Relaxed point defects in CsGaSi2Sb4Se12 (I-42d)

Each is one defect in a periodic cell, named by the atoms that it adds and removes. Nearby atoms may have rearranged, and its site needn't be the most stable one. Unless it was free, the lattice is the bulk crystal's, which may come from another functional.

One interstitial Sb atom (Cs4Ga4Sb17Se48Si8, charge +3), loosely relaxed in r2SCAN+rVV10:
81
Lattice="0 0 -13.1502 14.2698 0 0 0 -14.2698 0" pbc="T T T"
Ga 0.029 -14.232 -13.127
Se 4.796 -10.045 -13.112
Se 10.043 -9.548 -13.083
Cs 7.204 -7.103 -13.092
Se 4.148 -4.753 -13.042
Se 6.343 -1.949 -12.739
Se 7.811 -12.261 -12.532
Se 1.176 -1.809 -12.075
Se 13.193 -12.49 -11.899
Sb 11.026 -7.575 -11.634
Sb 3.294 -0.535 -11.639
Sb 3.355 -6.668 -11.467
Si 5.285 -3.53 -11.483
Sb 11.075 -13.815 -11.382
Si 9.021 -10.682 -11.396
Sb 2.525 -10.805 -11.213
Se 13.115 -8.975 -11.215
Se 1.232 -5.447 -10.825
Se 6.409 -5.074 -10.257
Se 8.041 -9.006 -10.155
Ga 0.009 -7.315 -9.977
Se 4.136 -2.31 -9.922
Se 1.885 -13.215 -9.76
Se 10.174 -11.865 -9.84
Se 4.758 -11.272 -9.762
Se 9.512 -2.946 -9.83
Cs 7.213 -0.025 -9.8
Se 12.327 -0.762 -9.424
Se 1.801 -8.92 -9.145
Se 12.635 -6.372 -8.525
Sb 7.586 -3.799 -8.263
Si 3.463 -12.425 -8.23
Si 10.75 -1.897 -8.227
Sb 0.162 -10.675 -8.064
Sb 13.833 -4.139 -8.143
Sb 6.939 -10.008 -8.011
Se 5.319 -8.076 -7.794
Se 8.874 -5.912 -7.682
Se 4.995 -13.692 -7.188
Se 9.211 -0.757 -6.967
Se 11.867 -3.157 -6.697
Se 2.213 -11.472 -6.598
Cs 0.003 -0.189 -6.595
Se 11.397 -11.956 -6.475
Ga 7.027 -6.912 -6.545
Se 2.975 -2.466 -6.457
Se 13.605 -9.136 -6.149
Se 0.716 -5.203 -6.041
Se 8.083 -8.893 -5.537
Se 5.975 -5.256 -5.219
Sb 10.333 -7.625 -5.016
Sb 3.9 -0.477 -5.017
Sb 10.389 -13.872 -4.913
Si 12.477 -10.715 -4.908
Si 1.808 -3.586 -4.855
Sb 3.901 -6.636 -4.729
Se 6.081 -1.681 -4.577
Se 8.326 -12.436 -4.451
Se 13.635 -12.27 -3.693
Se 0.682 -1.982 -3.694
Se 11.257 -9.504 -3.418
Ga 7.157 -14.211 -3.318
Se 11.813 -4.097 -3.275
Cs 0.024 -7.128 -3.186
Se 2.916 -4.724 -3.225
Se 2.358 -10.038 -3.15
Se 9.077 -6.468 -3.019
Se 5.095 -7.755 -2.657
Se 5.382 -13.167 -2.06
Se 8.888 -1.105 -2.124
Si 10.614 -5.301 -1.762
Sb 0.336 -10.915 -1.683
Sb 7.477 -3.169 -1.675
Sb 13.708 -3.154 -1.705
Si 3.529 -8.952 -1.55
Sb 6.755 -11.134 -1.483
Se 12.525 -0.936 -1.249
Se 1.842 -12.838 -0.866
Se 12.179 -6.419 -0.533
Se 1.964 -7.994 -0.173
Se 9.398 -4.205 -0.179

One interstitial Sb atom (Cs4Ga4Sb17Se48Si8, charge +2, atomic moments summing to 0.5 μB), relaxed in r2SCAN+rVV10:
81
Lattice="0 0 -13.1502 14.2698 0 0 0 -14.2698 0" pbc="T T T"
Ga 0 -14.12 -13.075
Se 10.025 -9.52 -13.104
Cs 7.162 -7.082 -13.078
Se 4.104 -4.801 -13.015
Se 7.872 -12.333 -12.722
Se 6.311 -1.984 -12.745
Se 1.171 -1.693 -12.07
Se 13.078 -12.426 -11.883
Sb 10.96 -7.587 -11.569
Sb 3.301 -0.43 -11.572
Sb 1.94 -10.689 -11.481
Si 8.939 -10.724 -11.5
Si 5.244 -3.544 -11.476
Sb 11 -13.836 -11.408
Sb 3.334 -6.688 -11.38
Se 13.049 -8.993 -11.132
Se 1.175 -5.469 -10.889
Se 7.83 -9.13 -10.296
Se 6.326 -5.101 -10.216
Se 10.064 -11.886 -9.895
Ga 14.252 -7.32 -9.929
Se 4.109 -2.297 -9.927
Cs 7.176 -0.015 -9.869
Se 9.462 -2.992 -9.795
Se 1.943 -13.197 -9.728
Se 4.828 -11.217 -9.746
Se 12.289 -0.788 -9.473
Se 1.801 -8.843 -9.151
Se 12.589 -6.34 -8.523
Si 3.547 -12.357 -8.254
Sb 6.763 -10.267 -8.183
Sb 7.564 -3.89 -8.196
Si 10.724 -1.905 -8.243
Sb 13.815 -4.133 -8.124
Sb 0.235 -10.607 -8.032
Se 5.379 -8.197 -7.684
Se 8.894 -5.99 -7.701
Se 5.027 -13.687 -7.186
Se 9.208 -0.716 -7.016
Se 11.867 -3.108 -6.682
Cs 0.047 -0.155 -6.697
Se 2.291 -11.428 -6.602
Se 11.414 -11.896 -6.501
Ga 7.15 -7.101 -6.475
Se 2.981 -2.494 -6.512
Se 13.661 -9.099 -6.096
Se 0.692 -5.212 -6.026
Se 8.294 -8.905 -5.356
Se 6.067 -5.357 -5.232
Sb 3.941 -0.522 -5.053
Sb 10.421 -13.85 -4.984
Si 12.516 -10.698 -4.915
Si 1.83 -3.594 -4.889
Sb 10.392 -7.561 -4.84
Sb 3.941 -6.656 -4.761
Se 6.11 -1.763 -4.629
Se 8.332 -12.48 -4.508
Se 0.698 -1.969 -3.756
Se 13.677 -12.296 -3.749
Ga 7.168 0 -3.389
Se 11.377 -9.526 -3.338
Se 2.972 -4.711 -3.27
Se 2.332 -9.986 -3.199
Se 11.851 -4.055 -3.159
Cs 0.024 -7.038 -3.086
Se 9.167 -6.427 -2.814
Se 5.082 -7.747 -2.646
Se 5.384 -13.171 -2.211
Se 8.888 -1.106 -2.121
Sb 0.276 -10.845 -1.782
Sb 13.787 -3.055 -1.683
Sb 6.789 -11.132 -1.646
Si 3.599 -9.058 -1.556
Si 10.68 -5.227 -1.595
Sb 7.534 -3.192 -1.632
Se 12.583 -0.836 -1.299
Se 1.823 -12.646 -0.739
Se 12.233 -6.342 -0.346
Se 4.865 -10.206 -0.058
Se 2.002 -8.191 -0.086
Se 9.434 -4.114 -0.048

Se in place of one Cs atom (Cs3Ga4Sb16Se49Si8, charge +1), loosely relaxed in r2SCAN+rVV10:
80
Lattice="0 0 -13.1502 14.2698 0 0 0 -14.2698 0" pbc="T T T"
Ga 0.011 -14.257 -13.113
Se 10.074 -9.538 -13.069
Cs 7.161 -7.155 -13.145
Se 4.252 -4.8 -13.106
Se 7.831 -12.344 -12.691
Se 6.464 -2.02 -12.64
Se 13.188 -12.475 -11.946
Se 1.114 -1.767 -11.924
Sb 11.034 -7.613 -11.552
Sb 3.262 -6.765 -11.646
Si 8.927 -10.742 -11.505
Si 5.344 -3.627 -11.481
Sb 11.129 -13.862 -11.32
Sb 3.175 -0.501 -11.187
Se 13.248 -8.877 -11.095
Se 1.25 -5.337 -11.068
Se 7.722 -9.195 -10.327
Se 6.49 -5.195 -10.284
Se 10.088 -11.872 -9.913
Ga 0.086 -7.048 -9.908
Se 4.177 -2.528 -9.852
Se 9.579 -2.951 -9.782
Cs 7.043 -14.251 -9.694
Se 4.542 -11.303 -9.706
Se 12.317 -0.578 -9.202
Se 1.891 -13.803 -9.077
Se 1.763 -8.514 -8.919
Sb 14.262 -10.343 -8.693
Se 12.576 -6 -8.725
Sb 6.592 -10.363 -8.264
Sb 7.657 -3.957 -8.273
Sb 13.846 -3.829 -8.179
Si 10.739 -1.847 -8.154
Si 3.446 -12.47 -8.113
Se 5.312 -8.243 -7.706
Se 8.946 -6.094 -7.722
Se 9.091 -0.865 -6.906
Se 1.968 -11.1 -6.814
Se 5.008 -13.264 -6.693
Se 11.16 -12.06 -6.692
Se 13.189 -9.057 -6.625
Se 11.915 -3.029 -6.618
Ga 7.125 -7.149 -6.549
Se 2.956 -2.235 -6.498
Se 0.793 -5.098 -6.229
Se 0.896 -13.066 -5.878
Se 8.216 -8.968 -5.397
Se 6.073 -5.324 -5.39
Si 12.289 -10.689 -5.348
Sb 10.338 -13.9 -4.968
Si 1.802 -3.47 -4.996
Sb 10.318 -7.641 -4.9
Sb 3.923 -6.555 -4.838
Sb 3.885 -0.484 -4.772
Se 8.24 -12.55 -4.451
Se 6.044 -1.816 -4.466
Se 13.758 -12.201 -4.182
Se 0.514 -1.924 -3.917
Se 11.398 -9.713 -3.513
Cs 14.257 -7.214 -3.473
Se 2.924 -4.609 -3.361
Se 2.578 -10.155 -3.31
Ga 7.14 -0.059 -3.26
Se 11.908 -4.226 -3.202
Se 5.157 -7.733 -2.833
Se 9.192 -6.564 -2.802
Se 5.372 -13.206 -2.062
Se 8.934 -1.146 -2.081
Sb 0.65 -11.117 -1.857
Sb 13.868 -3.147 -1.793
Si 3.64 -8.961 -1.67
Sb 6.726 -11.114 -1.581
Si 10.741 -5.366 -1.619
Sb 7.587 -3.231 -1.55
Se 1.821 -13.22 -1.226
Se 12.51 -1.083 -1.157
Se 1.982 -7.896 -0.525
Se 12.311 -6.514 -0.408
Se 4.788 -10.098 -0.08
Se 9.539 -4.239 -0.056

Se in place of one Cs atom (Cs3Ga4Sb16Se49Si8, charge +3), relaxed in r2SCAN+rVV10:
80
Lattice="0 0 -13.1502 14.2698 0 0 0 -14.2698 0" pbc="T T T"
Ga 14.235 -14.217 -13.148
Cs 7.254 -7.188 -13.135
Se 10.133 -9.6 -12.938
Se 6.516 -1.953 -12.871
Se 7.86 -12.35 -12.617
Se 1.076 -1.852 -12.138
Se 13.222 -12.466 -11.829
Sb 3.372 -6.716 -11.602
Si 5.437 -3.567 -11.641
Sb 11.052 -7.61 -11.487
Si 8.92 -10.752 -11.379
Sb 3.129 -0.53 -11.431
Sb 11.163 -13.775 -11.137
Se 13.315 -8.811 -11.063
Se 1.333 -5.291 -11.044
Se 6.592 -5.11 -10.419
Se 7.643 -9.214 -10.273
Se 4.237 -2.468 -10.047
Ga 0.192 -7.004 -9.856
Se 4.234 -11.221 -9.771
Se 10.079 -11.83 -9.727
Se 9.671 -2.936 -9.739
Cs 7.101 -0.021 -9.643
Se 1.751 -13.917 -9.381
Se 12.346 -0.635 -9.055
Se 1.75 -8.47 -8.733
Se 12.63 -6.013 -8.703
Sb 14.148 -10.186 -8.626
Si 3.196 -12.566 -8.281
Sb 6.304 -10.336 -8.297
Sb 7.698 -3.987 -8.32
Sb 13.908 -3.878 -8.099
Si 10.755 -1.94 -8.009
Se 5.195 -8.111 -7.786
Se 8.923 -6.151 -7.802
Se 4.857 -13.303 -6.935
Se 1.592 -11.65 -6.732
Se 9.094 -1.057 -6.704
Se 14.201 -13.425 -6.613
Se 12.039 -12.424 -6.638
Ga 7.07 -7.147 -6.612
Se 11.981 -3.107 -6.517
Se 2.883 -2.214 -6.528
Se 13.244 -9.027 -6.386
Se 0.822 -5.12 -6.129
Se 8.09 -8.979 -5.422
Se 6.11 -5.263 -5.439
Si 12.572 -10.737 -5.036
Sb 10.263 -7.752 -4.942
Si 1.786 -3.43 -4.943
Sb 3.79 -0.364 -4.925
Sb 3.934 -6.457 -4.815
Se 6.029 -1.584 -4.647
Sb 10.33 -0.249 -4.528
Se 8.708 -12.542 -4.435
Se 0.484 -1.864 -3.905
Se 13.829 -12.191 -3.767
Ga 7.102 -14.082 -3.462
Se 11.208 -9.805 -3.514
Cs 14.256 -7.205 -3.353
Se 2.6 -10.085 -3.282
Se 2.981 -4.493 -3.318
Se 11.875 -4.235 -3.224
Se 5.221 -7.645 -2.852
Se 9.177 -6.605 -2.826
Se 8.894 -1.018 -2.252
Se 5.427 -12.972 -2.214
Sb 13.789 -3.081 -1.803
Sb 0.703 -10.975 -1.724
Si 3.717 -8.891 -1.687
Sb 7.624 -3.271 -1.719
Si 10.715 -5.393 -1.648
Sb 6.885 -11.01 -1.527
Se 12.421 -1.006 -1.166
Se 1.844 -13.145 -1.088
Se 2.078 -7.866 -0.457
Se 12.279 -6.482 -0.367
Se 4.892 -10.032 -0.099
Se 9.512 -4.171 -0.139
Se 4.328 -4.823 -0.031

Se in place of one Cs atom (Cs3Ga4Sb16Se49Si8, charge -1), loosely relaxed in r2SCAN+rVV10:
80
Lattice="0 0 -13.1502 14.2698 0 0 0 -14.2698 0" pbc="T T T"
Cs 7.137 -7.2 -13.144
Se 4.164 -4.836 -13.085
Se 10.102 -9.519 -13.049
Se 7.908 -12.326 -12.755
Se 6.39 -2.023 -12.76
Se 1.134 -1.755 -12.027
Se 13.236 -12.482 -11.885
Si 8.967 -10.741 -11.506
Sb 11.061 -7.589 -11.498
Sb 3.221 -6.748 -11.509
Si 5.287 -3.599 -11.542
Sb 11.153 -13.788 -11.354
Sb 3.206 -0.422 -11.372
Se 13.155 -8.94 -11.027
Se 1.134 -5.397 -10.991
Se 7.788 -9.21 -10.289
Se 6.425 -5.169 -10.321
Se 4.162 -2.431 -9.951
Se 10.105 -11.899 -9.893
Cs 7.102 -0.041 -9.905
Se 4.71 -11.375 -9.77
Ga 0.046 -7.2 -9.826
Se 9.524 -2.977 -9.801
Se 1.968 -13.756 -9.277
Se 12.416 -0.876 -9.23
Se 1.846 -8.372 -8.773
Se 12.497 -6.169 -8.638
Sb 7.582 -3.996 -8.287
Si 3.533 -12.528 -8.177
Sb 6.64 -10.424 -8.243
Sb 0.445 -10.425 -8.093
Si 10.637 -1.948 -8.106
Sb 13.645 -3.97 -8.044
Se 8.865 -6.128 -7.783
Se 5.323 -8.323 -7.688
Se 13.164 -14.036 -7.335
Se 9.184 -0.563 -7.081
Se 5.168 -13.593 -6.991
Se 2.384 -11.382 -6.603
Se 2.948 -2.375 -6.564
Se 11.015 -11.305 -6.5
Ga 7.093 -7.184 -6.531
Se 11.612 -3.24 -6.546
Se 13.74 -8.988 -6.116
Se 0.674 -5.154 -6.109
Se 6.003 -5.336 -5.432
Sb 10.631 -13.583 -5.271
Se 8.186 -8.879 -5.246
Si 12.47 -10.502 -4.987
Si 1.758 -3.477 -4.993
Sb 3.94 -0.514 -4.999
Sb 10.323 -7.542 -4.841
Sb 3.869 -6.583 -4.833
Se 8.34 -12.507 -4.467
Se 6.087 -1.832 -4.529
Se 13.633 -12.239 -4.059
Se 0.494 -1.893 -3.961
Se 2.926 -4.59 -3.364
Ga 7.258 -0.054 -3.402
Se 2.417 -10.066 -3.278
Se 11.459 -9.351 -3.287
Cs 0.072 -7.041 -3.169
Se 11.889 -4.16 -3.162
Se 5.096 -7.758 -2.82
Se 9.151 -6.393 -2.799
Se 5.46 -13.239 -2.168
Se 8.977 -1.216 -2.184
Sb 0.405 -11.1 -1.919
Sb 13.876 -3.082 -1.804
Sb 6.781 -11.137 -1.694
Si 3.586 -9.003 -1.635
Si 10.722 -5.279 -1.567
Sb 7.574 -3.246 -1.628
Se 1.761 -13.14 -1.271
Se 12.482 -1.047 -1.166
Se 2.001 -7.98 -0.347
Se 12.284 -6.399 -0.348
Se 4.833 -10.179 -0.146
Ga 0.022 -14.231 -0.027
Se 9.47 -4.186 -0.02

Se in place of one Cs atom (Cs3Ga4Sb16Se49Si8, charge -3), loosely relaxed in r2SCAN+rVV10:
80
Lattice="0 0 -13.1502 14.2698 0 0 0 -14.2698 0" pbc="T T T"
Ga 14.233 -14.251 -13.075
Se 4.26 -4.747 -13.142
Se 7.664 -12.516 -12.726
Se 6.451 -1.943 -12.676
Se 13.042 -12.521 -11.955
Se 1.061 -1.768 -11.887
Si 8.871 -10.855 -11.698
Sb 3.32 -6.721 -11.634
Sb 10.962 -13.936 -11.466
Si 5.319 -3.546 -11.532
Se 13.21 -9.001 -11.348
Sb 11.187 -7.427 -11.341
Se 1.231 -5.405 -11.154
Sb 3.113 -0.422 -11.235
Se 7.667 -9.303 -10.469
Se 6.441 -5.147 -10.354
Ga 14.26 -7.201 -10.109
Se 9.946 -11.981 -10.022
Se 9.303 -2.723 -9.902
Se 4.159 -2.46 -9.9
Se 4.512 -11.384 -9.771
Cs 6.984 -14.201 -9.708
Se 12.309 -6.024 -9.447
Se 12.173 -0.494 -9.269
Se 1.871 -13.818 -9.105
Se 1.683 -8.214 -8.731
Sb 6.559 -10.409 -8.399
Sb 7.543 -3.903 -8.334
Sb 0.37 -10.335 -8.181
Si 10.611 -1.824 -8.239
Si 3.406 -12.474 -8.087
Se 8.937 -5.999 -7.892
Se 5.362 -8.236 -7.824
Sb 13.934 -2.614 -7.486
Se 11.519 -3.505 -7.054
Se 5.061 -13.451 -6.863
Se 9.154 -0.66 -6.917
Ga 7.194 -7.149 -6.694
Se 2.257 -11.231 -6.596
Se 11.325 -11.804 -6.509
Se 2.986 -2.447 -6.391
Se 13.548 -9.044 -6.169
Se 13.564 -0.521 -6.172
Se 0.378 -4.761 -5.896
Se 8.354 -8.89 -5.514
Se 6.057 -5.394 -5.494
Sb 10.696 -13.902 -5.057
Si 12.471 -10.65 -4.946
Sb 10.421 -7.517 -4.921
Sb 3.955 -6.728 -4.944
Sb 3.9 -0.491 -4.886
Si 1.852 -3.537 -4.739
Se 6.067 -1.806 -4.557
Se 8.442 -12.531 -4.395
Se 13.67 -12.23 -3.815
Se 11.36 -9.43 -3.362
Ga 7.224 -0.033 -3.405
Cs 0.056 -7.108 -3.267
Se 3.078 -4.855 -3.328
Se 1.051 -1.932 -3.325
Se 2.408 -10.159 -3.231
Se 11.987 -4.114 -3.227
Se 5.23 -7.946 -2.99
Se 9.181 -6.321 -2.932
Se 5.382 -13.219 -2.274
Se 8.952 -1.191 -2.178
Sb 6.878 -11.219 -1.689
Sb 0.421 -11.035 -1.711
Si 3.683 -9.046 -1.711
Si 10.771 -5.244 -1.67
Sb 13.906 -3.273 -1.572
Sb 7.566 -3.208 -1.564
Se 1.748 -13.121 -1.085
Se 12.52 -1.185 -1.098
Se 2.134 -7.876 -0.519
Se 12.283 -6.384 -0.438
Se 4.916 -10.149 -0.181
Se 9.91 -9.707 -0.107
Cs 7.273 -7.187 -0.076
Se 9.528 -4.172 -0.081

Se in place of one Cs atom (Cs3Ga4Sb16Se49Si8, charge +2, atomic moments summing to 0.6 μB), relaxed in r2SCAN+rVV10:
80
Lattice="0 0 -13.1502 14.2698 0 0 0 -14.2698 0" pbc="T T T"
Ga 14.23 -14.227 -13.143
Cs 7.246 -7.186 -13.131
Se 10.11 -9.594 -12.927
Se 6.54 -1.952 -12.874
Se 7.855 -12.361 -12.622
Se 1.115 -1.839 -12.15
Se 13.182 -12.499 -11.83
Sb 3.39 -6.689 -11.608
Si 5.443 -3.553 -11.64
Sb 11.051 -7.602 -11.485
Sb 3.166 -0.495 -11.474
Si 8.913 -10.769 -11.374
Sb 11.12 -13.819 -11.163
Se 13.295 -8.823 -11.064
Se 1.343 -5.295 -11.019
Se 6.587 -5.1 -10.419
Se 7.636 -9.228 -10.275
Se 4.259 -2.43 -10.057
Ga 0.175 -7.01 -9.865
Se 4.257 -11.226 -9.77
Se 10.065 -11.86 -9.733
Se 9.632 -2.952 -9.739
Cs 7.093 -0.018 -9.648
Se 1.779 -13.936 -9.403
Se 12.301 -0.634 -9.062
Se 1.766 -8.479 -8.785
Se 12.626 -6 -8.701
Sb 14.164 -10.189 -8.592
Si 3.199 -12.574 -8.294
Sb 6.312 -10.343 -8.29
Sb 7.656 -3.965 -8.302
Sb 13.908 -3.863 -8.113
Si 10.742 -1.957 -8.023
Se 5.199 -8.122 -7.771
Se 8.91 -6.118 -7.786
Se 4.855 -13.304 -6.936
Se 14.222 -13.444 -6.651
Se 1.602 -11.652 -6.744
Se 9.09 -1.07 -6.703
Se 12.067 -12.4 -6.627
Ga 7.068 -7.133 -6.607
Se 11.965 -3.13 -6.53
Se 2.891 -2.231 -6.542
Se 13.258 -9.023 -6.368
Se 0.829 -5.131 -6.157
Se 8.086 -8.973 -5.431
Se 6.068 -5.27 -5.444
Si 12.602 -10.735 -5.008
Si 1.792 -3.447 -4.959
Sb 10.264 -7.748 -4.949
Sb 3.784 -0.382 -4.935
Sb 3.928 -6.493 -4.805
Se 6.029 -1.586 -4.641
Sb 10.354 -0.228 -4.568
Se 8.727 -12.532 -4.409
Se 0.495 -1.888 -3.915
Se 13.856 -12.167 -3.732
Ga 7.121 -14.091 -3.459
Se 11.2 -9.792 -3.518
Cs 14.262 -7.18 -3.336
Se 2.976 -4.514 -3.328
Se 2.563 -10.068 -3.234
Se 11.892 -4.243 -3.217
Se 5.224 -7.661 -2.835
Se 9.184 -6.597 -2.827
Se 8.916 -1.039 -2.268
Se 5.434 -12.965 -2.232
Sb 13.819 -3.088 -1.794
Sb 0.647 -10.932 -1.671
Si 3.711 -8.885 -1.662
Sb 7.629 -3.268 -1.724
Si 10.725 -5.396 -1.646
Sb 6.866 -11 -1.503
Se 12.434 -1.025 -1.185
Se 1.81 -13.106 -1.069
Se 2.09 -7.826 -0.447
Se 12.285 -6.496 -0.369
Se 4.881 -10.027 -0.07
Se 9.507 -4.183 -0.144
Se 4.33 -4.794 -0.039

Se in place of one Cs atom (Cs3Ga4Sb16Se49Si8, charge -2, atomic moments summing to 0.6 μB), loosely relaxed in r2SCAN+rVV10:
80
Lattice="0 0 -13.1502 14.2698 0 0 0 -14.2698 0" pbc="T T T"
Ga 0.027 -14.239 -13.13
Se 10.138 -9.522 -13.129
Se 4.176 -4.737 -13.089
Se 8.023 -12.392 -12.917
Se 6.42 -1.958 -12.725
Se 1.167 -1.772 -12.011
Se 13.227 -12.53 -11.836
Si 8.988 -10.796 -11.631
Sb 3.213 -6.709 -11.597
Sb 11.064 -7.627 -11.542
Si 5.305 -3.533 -11.525
Sb 11.13 -13.87 -11.362
Sb 3.19 -0.388 -11.326
Se 13.194 -8.93 -11.083
Se 1.137 -5.35 -11.022
Se 7.762 -9.257 -10.445
Se 6.477 -5.113 -10.364
Se 10.097 -11.893 -9.97
Cs 7.18 -14.211 -9.85
Ga 0.045 -7.158 -9.884
Se 4.203 -2.379 -9.905
Se 4.671 -11.384 -9.821
Se 9.505 -2.783 -9.774
Se 1.928 -13.715 -9.236
Se 12.307 -0.551 -8.931
Se 1.836 -8.322 -8.794
Se 12.492 -6.159 -8.699
Sb 6.649 -10.415 -8.364
Sb 7.606 -3.943 -8.314
Si 3.519 -12.481 -8.171
Sb 0.47 -10.396 -8.15
Sb 13.534 -3.911 -8.051
Si 10.622 -1.831 -8.014
Se 8.884 -6.1 -7.86
Se 5.357 -8.307 -7.791
Se 5.136 -13.563 -6.986
Se 9.201 -0.577 -6.772
Se 2.408 -11.277 -6.613
Ga 7.125 -7.177 -6.619
Se 11.424 -3.422 -6.61
Se 13.277 -0.264 -6.566
Se 11.103 -11.564 -6.509
Se 2.874 -2.32 -6.547
Se 13.632 -9.002 -6.218
Se 0.612 -5.106 -6.131
Se 6.012 -5.363 -5.49
Se 8.279 -8.902 -5.4
Sb 11.07 -13.815 -5.19
Si 12.489 -10.575 -5.035
Si 1.728 -3.477 -4.982
Sb 3.9 -0.465 -4.978
Sb 10.364 -7.53 -4.893
Sb 3.865 -6.613 -4.897
Se 6.028 -1.813 -4.557
Se 8.31 -12.426 -4.102
Se 13.746 -12.204 -4.026
Se 0.551 -1.912 -3.809
Se 11.425 -9.417 -3.371
Se 2.919 -4.639 -3.409
Cs 0.013 -7.06 -3.269
Ga 7.153 -0.072 -3.324
Se 2.334 -10.023 -3.236
Se 11.858 -4.132 -3.15
Se 5.08 -7.802 -2.916
Se 9.149 -6.434 -2.836
Se 8.926 -1.287 -2.21
Se 5.384 -13.256 -2.066
Sb 6.956 -11.25 -1.979
Sb 0.382 -11.056 -1.819
Sb 13.846 -3.143 -1.715
Si 3.59 -8.991 -1.616
Si 10.695 -5.302 -1.587
Sb 7.52 -3.275 -1.576
Se 1.738 -13.126 -1.238
Se 12.483 -1.072 -1.116
Se 1.994 -7.786 -0.484
Se 12.279 -6.414 -0.39
Se 4.821 -10.112 -0.164
Cs 7.075 -7.236 -0.073
Se 9.44 -4.249 -0.012

Se in place of one Ga atom (Cs4Ga3Sb16Se49Si8, charge +3), relaxed in r2SCAN+rVV10:
80
Lattice="0 0 -13.1502 14.2698 0 0 0 -14.2698 0" pbc="T T T"
Se 4.88 -10.085 -13.092
Se 10.131 -9.531 -13.148
Se 4.148 -4.741 -13.148
Se 9.397 -4.19 -13.091
Se 7.918 -12.338 -12.709
Se 6.369 -1.94 -12.702
Se 13.218 -12.591 -11.97
Se 1.046 -1.693 -11.968
Si 9.002 -10.705 -11.555
Sb 11.079 -7.607 -11.607
Sb 3.195 -6.662 -11.606
Si 5.278 -3.571 -11.552
Sb 11.002 -13.894 -11.385
Sb 3.267 -0.391 -11.387
Se 13.197 -8.923 -11.129
Se 1.075 -5.348 -11.131
Se 7.863 -9.142 -10.356
Se 6.41 -5.135 -10.35
Se 10.225 -11.856 -9.987
Se 4.055 -2.42 -9.983
Ga 0.001 -7.135 -9.9
Se 4.745 -11.331 -9.791
Se 9.521 -2.936 -9.787
Cs 7.136 0.001 -9.813
Se 1.998 -13.604 -9.376
Se 12.272 -0.676 -9.372
Se 1.78 -8.22 -8.706
Se 12.491 -6.049 -8.708
Sb 6.708 -10.351 -8.307
Sb 7.563 -3.921 -8.303
Si 3.584 -12.44 -8.182
Sb 0.464 -10.335 -8.197
Sb 13.803 -3.932 -8.198
Si 10.684 -1.833 -8.175
Se 5.371 -8.252 -7.801
Se 8.905 -6.016 -7.794
Se 5.166 -13.546 -6.979
Se 9.102 -0.721 -6.976
Se 2.365 -11.294 -6.641
Ga 7.138 -7.137 -6.615
Se 11.903 -2.982 -6.635
Cs 14.268 -14.268 -6.484
Se 11.233 -11.88 -6.531
Se 3.033 -2.388 -6.537
Se 13.591 -9.176 -6.121
Se 0.681 -5.095 -6.125
Se 8.276 -8.852 -5.366
Se 5.999 -5.422 -5.365
Sb 10.3 -13.795 -4.971
Si 12.329 -10.675 -4.963
Sb 10.364 -7.485 -4.981
Sb 3.907 -6.785 -4.983
Si 1.941 -3.595 -4.967
Sb 3.965 -0.474 -4.977
Se 8.205 -12.469 -4.424
Se 6.06 -1.8 -4.428
Se 13.362 -12.251 -3.626
Se 0.909 -2.018 -3.63
Se 11.26 -9.419 -3.393
Cs 0.002 -7.133 -3.364
Se 3.013 -4.849 -3.397
Ga 7.135 -0.002 -3.259
Se 5.093 -8.117 -2.991
Se 9.181 -6.158 -2.986
Se 2.464 -10.603 -2.88
Se 11.807 -3.667 -2.881
Se 5.354 -13.166 -2.055
Se 8.92 -1.111 -2.062
Sb 14.237 -10.795 -1.701
Sb 0.036 -3.473 -1.703
Sb 6.749 -11.094 -1.558
Sb 7.529 -3.182 -1.556
Si 3.648 -9.058 -1.518
Si 10.631 -5.213 -1.518
Se 1.922 -12.398 -1.306
Se 12.354 -1.87 -1.307
Se 2.004 -7.885 -0.497
Se 12.275 -6.382 -0.495
Cs 7.138 -7.138 -0.143
Se 0.003 -0.003 -0.094
